Relaxed structures: BaLaTi2O6

One point defect at a time was put into BaLaTi2O6: O vacancy (site 2 of 3); Ti vacancy; N interstitial. The perfect cell has 30 atoms. Its lattice was held, and the atoms relaxed.

BaLaTi2O6 (P4/mmm), relaxed in r2SCAN+D3(BJ):
{"group": "P4/mmm", "cell": {"a": 3.958, "c": 7.878}, "sites": [["Ba", "1a", 0, 0, 0], ["La", "1b", 0, 0, 0.5], ["O", "1c", 0.5, 0.5, 0], ["O", "1d", 0.5, 0.5, 0.5], ["O", "4i", 0, 0.5, 0.2668], ["Ti", "2h", 0.5, 0.5, 0.2529]]}

A neutral O vacancy (site 2 of 3) in BaLaTi2O6 (P4/mmm), 30-atom cell, relaxed in r2SCAN:
{"group": "Cmmm", "cell": {"a": 5.616, "b": 16.848, "c": 7.901}, "sites": [["Ba", "2a", 0, 0, 0], ["Ba", "4i", 0, 0.3332, 0], ["La", "2d", 0, 0, 0.5], ["La", "4j", 0, 0.3325, 0.5], ["O", "2b", 0, 0.5, 0], ["O", "4i", 0, 0.1618, 0], ["O", "4j", 0, 0.1741, 0.5], ["O", "8m", 0.25, 0.25, 0.2561], ["O", "16r", 0.2471, 0.4175, 0.277], ["Ti", "4l", 0, 0.5, 0.2568], ["Ti", "8n", 0, 0.1676, 0.2531]]}

A neutral O vacancy (site 2 of 3) in BaLaTi2O6 (P4/mmm), 30-atom cell, relaxed in PBEsol:
{"group": "Cmmm", "cell": {"a": 5.578, "b": 16.734, "c": 7.852}, "sites": [["Ba", "2a", 0, 0, 0], ["Ba", "4i", 0, 0.333, 0], ["La", "2d", 0, 0, 0.5], ["La", "4j", 0, 0.332, 0.5], ["O", "2b", 0, 0.5, 0], ["O", "4i", 0, 0.1611, 0], ["O", "4j", 0, 0.1755, 0.5], ["O", "8m", 0.25, 0.25, 0.2543], ["O", "16r", 0.2474, 0.4174, 0.278], ["Ti", "4l", 0, 0.5, 0.2569], ["Ti", "8n", 0, 0.1674, 0.2529]]}

A neutral O vacancy (site 2 of 3) in BaLaTi2O6 (P4/mmm), 30-atom cell, relaxed in r2SCAN+D3(BJ):
{"group": "Cmmm", "cell": {"a": 5.598, "b": 16.794, "c": 7.878}, "sites": [["Ba", "2a", 0, 0, 0], ["Ba", "4i", 0, 0.3333, 0], ["La", "2d", 0, 0, 0.5], ["La", "4j", 0, 0.3324, 0.5], ["O", "2b", 0, 0.5, 0], ["O", "4i", 0, 0.1618, 0], ["O", "4j", 0, 0.1743, 0.5], ["O", "8m", 0.25, 0.25, 0.2558], ["O", "16r", 0.2473, 0.4174, 0.2769], ["Ti", "4l", 0, 0.5, 0.2571], ["Ti", "8n", 0, 0.1675, 0.2528]]}

A neutral Ti vacancy in BaLaTi2O6 (P4/mmm), 30-atom cell, relaxed in r2SCAN:
{"group": "Cmm2", "cell": {"a": 5.616, "b": 16.848, "c": 7.901}, "sites": [["Ba", "2a", 0, 0, 0.0068], ["Ba", "4e", 0, 0.3416, 0.0059], ["La", "2a", 0, 0, 0.4747], ["La", "4e", 0, 0.3426, 0.4822], ["O", "2b", 0, 0.5, 0.4999], ["O", "2b", 0, 0.5, 0.9665], ["O", "4c", 0.25, 0.25, 0.2537], ["O", "4c", 0.25, 0.25, 0.768], ["O", "4e", 0, 0.1601, 0.004], ["O", "4e", 0, 0.1877, 0.5103], ["O", "8f", 0.2316, 0.0915, 0.2888], ["O", "8f", 0.2464, 0.0854, 0.721], ["Ti", "2b", 0, 0.5, 0.7358], ["Ti", "4e", 0, 0.1679, 0.2455], ["Ti", "4e", 0, 0.1713, 0.7424]]}

A neutral Ti vacancy in BaLaTi2O6 (P4/mmm), 30-atom cell, relaxed in PBEsol:
{"group": "Cmm2", "cell": {"a": 5.578, "b": 16.734, "c": 7.852}, "sites": [["Ba", "2a", 0, 0, 0.0068], ["Ba", "4e", 0, 0.3416, 0.0056], ["La", "2a", 0, 0, 0.4753], ["La", "4e", 0, 0.3426, 0.4825], ["O", "2b", 0, 0.5, 0.4981], ["O", "2b", 0, 0.5, 0.9675], ["O", "4c", 0.25, 0.25, 0.2511], ["O", "4c", 0.25, 0.25, 0.7708], ["O", "4e", 0, 0.1588, 0.0035], ["O", "4e", 0, 0.1894, 0.5093], ["O", "8f", 0.2327, 0.0909, 0.2905], ["O", "8f", 0.2465, 0.0855, 0.7197], ["Ti", "2b", 0, 0.5, 0.7351], ["Ti", "4e", 0, 0.1678, 0.2458], ["Ti", "4e", 0, 0.1712, 0.7429]]}

A neutral Ti vacancy in BaLaTi2O6 (P4/mmm), 30-atom cell, relaxed in r2SCAN+D3(BJ):
{"group": "Cmm2", "cell": {"a": 5.598, "b": 16.794, "c": 7.878}, "sites": [["Ba", "2a", 0, 0, 0.008], ["Ba", "4e", 0, 0.3416, 0.0063], ["La", "2a", 0, 0, 0.4752], ["La", "4e", 0, 0.3424, 0.4826], ["O", "2b", 0, 0.5, 0.4998], ["O", "2b", 0, 0.5, 0.9677], ["O", "4c", 0.25, 0.25, 0.2538], ["O", "4c", 0.25, 0.25, 0.7668], ["O", "4e", 0, 0.1604, 0.0033], ["O", "4e", 0, 0.1871, 0.5095], ["O", "8f", 0.2324, 0.0911, 0.2878], ["O", "8f", 0.2465, 0.0854, 0.7215], ["Ti", "2b", 0, 0.5, 0.7365], ["Ti", "4e", 0, 0.1677, 0.2459], ["Ti", "4e", 0, 0.171, 0.7431]]}

A neutral N interstitial in BaLaTi2O6 (P4/mmm), 30-atom cell, relaxed in r2SCAN:
31
Lattice="-3.9711 -3.9711 0 0 0 -7.901 7.9422 -3.9711 0" pbc="T T T"
O 5.864 -3.956 -6.064
O 1.933 -3.84 -6.042
Ti 1.918 -5.881 -5.908
Ti 5.879 -5.843 -5.922
Ti 1.939 -1.958 -5.93
O -0.06 -5.886 -5.785
O 3.897 -5.916 -5.758
O -0.064 -1.907 -5.835
O -2.039 -3.9 -5.623
O 1.982 -6.66 -3.951
O 5.941 -5.671 -3.951
N 1.873 -5.256 -3.951
La -0.131 -3.853 -3.951
La 3.881 -3.937 -3.951
O 1.875 -2.099 -3.951
La 0.055 -0.053 -3.951
O -2.039 -3.9 -2.278
O -0.06 -5.886 -2.116
O 3.897 -5.916 -2.143
O -0.064 -1.907 -2.066
Ti 1.918 -5.881 -1.993
Ti 5.879 -5.843 -1.979
Ti 1.939 -1.958 -1.971
O 1.933 -3.84 -1.86
O 5.864 -3.956 -1.837
Ba 3.889 -7.873 0
O 5.857 -6.047 0
O 1.925 -5.851 0
Ba -0.055 -3.892 0
Ba 3.906 -3.898 0
O 1.948 -1.755 0

A neutral N interstitial in BaLaTi2O6 (P4/mmm), 30-atom cell, relaxed in PBEsol:
31
Lattice="-3.9443 -3.9443 0 0 0 -7.8519 7.8885 -3.9443 0" pbc="T T T"
O 5.822 -3.925 -6.038
O 1.921 -3.819 -6.007
Ti 1.905 -5.844 -5.873
Ti 5.839 -5.806 -5.884
Ti 1.927 -1.941 -5.892
O -0.064 -1.892 -5.806
O 3.871 -5.879 -5.715
O -0.06 -5.846 -5.748
O -2.023 -3.873 -5.574
O 1.969 -6.618 -3.926
O 5.908 -5.614 -3.926
N 1.856 -5.223 -3.926
La 3.851 -3.91 -3.926
La -0.125 -3.823 -3.926
O 1.855 -2.096 -3.926
La 0.055 -0.058 -3.926
O -2.023 -3.873 -2.278
O 3.871 -5.879 -2.137
O -0.06 -5.846 -2.104
Ti 1.905 -5.844 -1.979
Ti 5.839 -5.806 -1.968
O -0.064 -1.892 -2.046
Ti 1.927 -1.941 -1.96
O 5.822 -3.925 -1.814
O 1.921 -3.819 -1.845
Ba 3.858 -7.821 0
O 5.811 -6.02 0
O 1.914 -5.806 0
Ba -0.05 -3.864 0
Ba 3.877 -3.871 0
O 1.939 -1.731 0

A neutral N interstitial in BaLaTi2O6 (P4/mmm), 30-atom cell, relaxed in r2SCAN+D3(BJ):
31
Lattice="-3.9583 -3.9583 0 0 0 -7.8776 7.9166 -3.9583 0" pbc="T T T"
O 5.845 -3.942 -6.048
O 1.927 -3.829 -6.024
Ti 1.912 -5.863 -5.891
Ti 5.86 -5.826 -5.906
Ti 1.933 -1.95 -5.914
O -0.06 -5.867 -5.768
O -0.064 -1.901 -5.819
O 3.885 -5.899 -5.74
O -2.032 -3.888 -5.61
O 1.977 -6.64 -3.939
O 5.923 -5.654 -3.939
N 1.865 -5.238 -3.939
La 3.868 -3.922 -3.939
La -0.129 -3.838 -3.939
O 1.869 -2.092 -3.939
La 0.054 -0.052 -3.939
O -2.032 -3.888 -2.267
O -0.06 -5.867 -2.109
O 3.885 -5.899 -2.138
O -0.064 -1.901 -2.058
Ti 1.912 -5.863 -1.986
Ti 5.86 -5.826 -1.972
Ti 1.933 -1.95 -1.964
O 1.927 -3.829 -1.853
O 5.845 -3.942 -1.83
Ba 3.876 -7.848 0
O 5.837 -6.028 0
O 1.919 -5.832 0
Ba -0.054 -3.879 0
Ba 3.893 -3.885 0
O 1.943 -1.749 0
